Relaxed structures: Fm-3m TiN(100) on Fm-3m CaSe(100)

10 cells of TiN(100) on 5 of CaSe(100), with [021] along [01-3]; the film is strained by −1.1% and −1.1% in the plane and +0.6% along its normal. The learned potential PET-MAD placed the film on the substrate, for up to three pairs of terminations. DFT then relaxed up to 6 Å on each side of the interface, with the rest of the substrate held and the rest of the film rigid, and the same atoms of each slab alone.

The interface (35 Ca, 60 N, 35 Se and 60 Ti atoms), relaxed in r2SCAN+rVV10:
190
Lattice="4.1864 8.3727 0 -8.3727 4.1864 0 0 0 44.8" pbc="T T F"
Se -2.093 2.092 6.681
Se -6.279 6.279 6.681
Se -2.093 6.279 6.681
Se 2.094 6.279 6.681
Se -2.093 10.465 6.681
Ca -8.372 4.185 6.793
Ca -4.186 4.185 6.793
Ca 0.001 4.185 6.793
Ca -4.186 8.372 6.793
Ca 0.001 8.372 6.793
Ca -2.093 2.093 9.646
Ca -6.279 6.279 9.646
Ca -2.093 6.279 9.646
Ca 2.094 6.279 9.646
Ca -2.093 10.466 9.646
Se -4.188 4.186 9.687
Se -0.002 4.186 9.687
Se -4.188 8.372 9.687
Se -0.002 8.372 9.687
Se 4.185 8.372 9.687
Ca 0 0 12.625
Se -2.093 2.093 12.625
Ca -4.186 4.186 12.625
Ca 0 4.186 12.625
Se -6.279 6.279 12.625
Se -2.093 6.28 12.625
Se 2.093 6.279 12.625
Ca -4.186 8.373 12.625
Ca 0 8.373 12.625
Se -2.093 10.466 12.625
Se 0 0 15.585
Ca -2.093 2.093 15.585
Se -4.186 4.186 15.585
Se 0 4.186 15.585
Ca -6.279 6.279 15.585
Ca -2.093 6.28 15.585
Ca 2.093 6.279 15.585
Se -4.186 8.373 15.585
Se 0 8.373 15.585
Ca -2.093 10.466 15.585
Ca 0 0 18.545
Se -2.093 2.093 18.545
Ca -4.186 4.186 18.545
Ca 0 4.186 18.545
Se -6.279 6.279 18.545
Se -2.093 6.28 18.545
Se 2.093 6.279 18.545
Ca -4.186 8.373 18.545
Ca 0 8.373 18.545
Se -2.093 10.466 18.545
Ca -2.069 2.084 21.504
Se -8.368 4.189 21.506
Se -4.183 4.17 21.498
Se 0.015 4.197 21.495
Ca -6.286 6.261 21.505
Ca -2.099 6.289 21.504
Ca 2.104 6.309 21.5
Se -4.208 8.374 21.501
Se -0.004 8.392 21.497
Ca -2.118 10.473 21.501
Ca -4.224 4.153 24.395
Ca 0.033 4.173 24.383
Se -2.104 6.299 24.436
Ca -4.226 8.427 24.421
Ca 0.029 8.41 24.402
Se -2.049 2.085 24.476
Se -6.285 6.25 24.482
Se 2.098 6.331 24.471
Se -2.131 10.468 24.475
Ca -4.178 12.551 24.548
N -4.147 12.45 27.188
N -5.36 3.673 27.344
N 1.258 8.661 27.342
N -4.547 9.468 27.315
N 0.44 2.85 27.367
N 0.842 5.725 27.426
N -4.948 6.589 27.442
Ti 2.511 6.969 27.433
N -1.618 9.059 27.419
Ti -2.854 10.734 27.432
Ti -1.249 1.601 27.462
N -2.482 3.268 27.452
Ti -6.621 5.362 27.46
N -2.051 6.156 27.546
Ti -0.819 4.509 27.638
Ti -3.699 4.927 27.636
Ti -0.405 7.392 27.619
Ti -3.283 7.803 27.615
Ti -6.242 8.248 27.561
Ti 0.045 10.354 27.563
N -1.212 1.546 29.508
N -6.667 5.321 29.506
N 2.562 7.002 29.496
N -6.237 8.257 29.545
Ti -4.553 9.539 29.541
N 0.039 10.348 29.546
N -2.894 10.776 29.495
Ti -4.148 12.438 29.474
Ti 0.453 2.784 29.561
Ti -2.477 3.207 29.605
Ti -5.433 3.658 29.554
N -0.791 4.48 29.588
N -3.735 4.902 29.588
Ti 0.906 5.74 29.593
Ti -5.005 6.588 29.598
N -0.369 7.423 29.578
N -3.312 7.847 29.577
Ti 1.322 8.663 29.551
Ti -1.631 9.117 29.588
Ti -2.051 6.166 29.659
Ti -1.21 1.556 31.621
Ti -6.657 5.32 31.621
Ti 2.554 7.004 31.616
Ti -6.238 8.256 31.637
Ti 0.042 10.348 31.637
Ti -2.894 10.767 31.616
N 0.462 2.812 31.69
N -2.47 3.231 31.709
N -5.402 3.648 31.686
Ti -0.795 4.489 31.661
Ti -3.726 4.906 31.66
N 0.88 5.745 31.704
N -2.052 6.162 31.735
N -4.983 6.581 31.706
Ti -0.378 7.418 31.654
Ti -3.308 7.836 31.654
N 1.299 8.676 31.685
N -1.634 9.094 31.702
N -4.566 9.513 31.681
N -4.145 12.441 31.658
N -1.214 1.556 33.772
Ti 0.46 2.814 33.804
Ti -2.471 3.232 33.804
Ti -5.401 3.651 33.804
N -0.795 4.487 33.772
N -3.725 4.905 33.772
N -6.656 5.324 33.772
Ti 0.878 5.744 33.804
Ti -2.052 6.163 33.804
Ti -4.982 6.582 33.804
N 2.554 6.998 33.772
N -0.376 7.417 33.772
N -3.307 7.836 33.772
N -6.237 8.254 33.772
Ti 1.297 8.675 33.804
Ti -1.633 9.093 33.804
Ti -4.564 9.512 33.804
N 0.042 10.348 33.772
N -2.888 10.766 33.772
Ti -4.145 12.442 33.804
Ti -1.216 1.556 35.889
N 0.46 2.811 35.91
N -2.47 3.23 35.91
N -5.401 3.649 35.91
Ti -0.798 4.486 35.889
Ti -3.728 4.905 35.889
Ti -6.659 5.323 35.889
N 0.879 5.742 35.91
N -2.052 6.16 35.91
N -4.982 6.579 35.91
Ti 2.551 6.998 35.889
Ti -0.379 7.417 35.889
Ti -3.31 7.835 35.889
Ti -6.24 8.254 35.889
N 1.297 8.672 35.91
N -1.633 9.091 35.91
N -4.564 9.509 35.91
Ti 0.039 10.347 35.889
Ti -2.891 10.766 35.889
N -4.145 12.44 35.91
Ti 0.46 2.811 37.903
Ti -2.47 3.23 37.903
Ti -5.401 3.648 37.903
Ti 0.879 5.742 37.903
Ti -2.052 6.16 37.903
Ti -4.982 6.579 37.903
Ti 1.297 8.672 37.903
Ti -1.633 9.091 37.903
Ti -4.564 9.509 37.903
Ti -4.145 12.44 37.903
N -1.214 1.557 38.098
N -0.795 4.487 38.098
N -3.726 4.906 38.098
N -6.656 5.324 38.098
N 2.554 6.999 38.098
N -0.377 7.418 38.098
N -3.307 7.836 38.098
N -6.237 8.255 38.098
N 0.042 10.348 38.098
N -2.888 10.767 38.098

The strained slab of Fm-3m TiN(100) alone (60 N and 60 Ti atoms), relaxed in r2SCAN+rVV10:
120
Lattice="4.1864 8.3727 0 -8.3727 4.1864 0 0 0 24" pbc="T T F"
N 0.46 2.813 6.649
N -2.47 3.231 6.649
N -5.401 3.65 6.649
N 0.879 5.743 6.649
N -2.052 6.162 6.649
N -4.982 6.58 6.649
N 1.297 8.674 6.649
N -1.633 9.092 6.649
N -4.564 9.511 6.649
N -4.145 12.441 6.649
Ti -1.214 1.557 6.832
Ti -0.796 4.487 6.832
Ti -3.726 4.906 6.832
Ti -6.657 5.324 6.832
Ti 2.553 6.999 6.832
Ti -0.377 7.418 6.832
Ti -3.308 7.836 6.832
Ti -6.238 8.255 6.832
Ti 0.041 10.348 6.832
Ti -2.889 10.767 6.832
N -1.214 1.557 8.816
N -0.795 4.487 8.816
N -3.726 4.906 8.816
N -6.656 5.325 8.816
N 2.554 6.999 8.816
N -0.377 7.418 8.816
N -3.307 7.836 8.816
N -6.238 8.255 8.816
N 0.042 10.348 8.816
N -2.889 10.767 8.816
Ti 0.46 2.813 8.861
Ti -2.47 3.232 8.861
Ti -5.401 3.65 8.861
Ti 0.879 5.743 8.861
Ti -2.051 6.162 8.861
Ti -4.982 6.581 8.861
Ti 1.298 8.674 8.861
Ti -1.633 9.092 8.861
Ti -4.563 9.511 8.861
Ti -4.145 12.441 8.861
Ti -1.214 1.557 10.907
Ti -0.795 4.487 10.907
Ti -3.726 4.906 10.907
Ti -6.656 5.325 10.907
Ti 2.554 6.999 10.907
Ti -0.376 7.418 10.907
Ti -3.307 7.837 10.907
Ti -6.237 8.255 10.907
Ti 0.042 10.348 10.907
Ti -2.888 10.767 10.907
N 0.461 2.813 10.975
N -2.47 3.232 10.975
N -5.4 3.65 10.975
N 0.879 5.743 10.975
N -2.051 6.162 10.975
N -4.981 6.581 10.975
N 1.298 8.674 10.975
N -1.632 9.092 10.975
N -4.563 9.511 10.975
N -4.144 12.441 10.975
N -1.213 1.556 13.046
N -0.795 4.487 13.046
N -3.725 4.906 13.046
N -6.655 5.324 13.046
N 2.555 6.999 13.046
N -0.376 7.417 13.046
N -3.306 7.836 13.046
N -6.237 8.255 13.046
N 0.043 10.348 13.046
N -2.888 10.766 13.046
Ti 0.46 2.814 13.079
Ti -2.47 3.233 13.079
Ti -5.401 3.651 13.079
Ti 0.879 5.744 13.079
Ti -2.052 6.163 13.079
Ti -4.982 6.582 13.079
Ti 1.297 8.675 13.079
Ti -1.633 9.094 13.079
Ti -4.564 9.512 13.079
Ti -4.145 12.443 13.079
Ti -1.216 1.556 15.163
N 0.46 2.812 15.185
N -2.47 3.23 15.185
N -5.401 3.649 15.185
Ti -0.798 4.486 15.163
Ti -3.728 4.905 15.163
Ti -6.659 5.324 15.163
N 0.879 5.742 15.185
N -2.051 6.161 15.185
N -4.982 6.579 15.185
Ti 2.551 6.998 15.163
Ti -0.379 7.417 15.163
Ti -3.309 7.835 15.163
Ti -6.24 8.254 15.163
N 1.298 8.672 15.185
N -1.633 9.091 15.185
N -4.563 9.51 15.185
Ti 0.04 10.347 15.163
Ti -2.891 10.766 15.163
N -4.145 12.44 15.185
Ti 0.46 2.811 17.177
Ti -2.47 3.23 17.177
Ti -5.401 3.649 17.177
Ti 0.879 5.742 17.177
Ti -2.052 6.16 17.177
Ti -4.982 6.579 17.177
Ti 1.297 8.672 17.177
Ti -1.633 9.091 17.177
Ti -4.564 9.51 17.177
Ti -4.145 12.44 17.177
N -1.214 1.557 17.372
N -0.795 4.487 17.372
N -3.725 4.906 17.372
N -6.656 5.325 17.372
N 2.554 6.999 17.372
N -0.376 7.418 17.372
N -3.307 7.837 17.372
N -6.237 8.255 17.372
N 0.042 10.348 17.372
N -2.888 10.767 17.372
